Relaxed crystal structures

Rb2PtCl4 (P4/mmm), relaxed in r2SCAN+rVV10:
{"group": "P4/mmm", "cell": {"a": 7.094, "c": 4.329}, "sites": [["Rb", "2e", 0, 0.5, 0.5], ["Pt", "1a", 0, 0, 0], ["Cl", "4j", 0.2307, 0.2307, 0]]}

K2PdF4 (C2/m), relaxed in r2SCAN+rVV10:
{"group": "C2/m", "cell": {"a": 9.305, "b": 5.879, "c": 4.251, "beta": 90.39}, "sites": [["K", "4i", 0.1514, 0.5, 0.7197], ["Pd", "2a", 0, 0, 0], ["F", "8j", 0.1075, 0.2403, 0.2229]]}

K2PdF4 (P4/mmm), no spin, relaxed in r2SCAN+rVV10:
{"group": "P4/mmm", "cell": {"a": 6.026, "c": 3.391}, "sites": [["K", "2e", 0, 0.5, 0.5], ["Pd", "1a", 0, 0, 0], ["F", "4j", 0.2307, 0.2307, 0]]}

K2PtF4 (C2/m), relaxed in r2SCAN+rVV10:
{"group": "C2/m", "cell": {"a": 9.253, "b": 5.86, "c": 4.313, "beta": 89.74}, "sites": [["K", "4i", 0.1533, 0.5, 0.717], ["Pt", "2a", 0, 0, 0], ["F", "8j", 0.1054, 0.2444, 0.2222]]}

Na2PdF4 (P21/c), relaxed in r2SCAN+rVV10:
{"group": "P2_1/c", "cell": {"a": 3.317, "b": 9.076, "c": 6.713, "beta": 112.68}, "sites": [["Na", "4e", 0.3413, 0.3423, 0.0853], ["Pd", "2a", 0, 0, 0], ["F", "4e", 0.0766, 0, 0.3059], ["F", "4e", -0.2577, 0.2009, 0.9498]]}

Cs2PtF4 (P4/mmm), relaxed in r2SCAN+rVV10:
{"group": "P4/mmm", "cell": {"a": 6.409, "c": 4.026}, "sites": [["Cs", "2e", 0, 0.5, 0.5], ["Pt", "1a", 0, 0, 0], ["F", "4j", 0.2189, 0.2189, 0]]}

Cs2PdCl4 (P4/mmm), relaxed in r2SCAN+rVV10:
{"group": "P4/mmm", "cell": {"a": 7.395, "c": 4.604}, "sites": [["Cs", "2e", 0, 0.5, 0.5], ["Pd", "1a", 0, 0, 0], ["Cl", "4j", 0.2218, 0.2218, 0]]}

Rb2PdF4 (C2/m), relaxed in r2SCAN+rVV10:
{"group": "C2/m", "cell": {"a": 9.767, "b": 6.022, "c": 4.49, "beta": 90.23}, "sites": [["Rb", "4i", 0.1526, 0.5, 0.7141], ["Pd", "2a", 0, 0, 0], ["F", "8j", 0.1011, 0.2339, 0.2152]]}
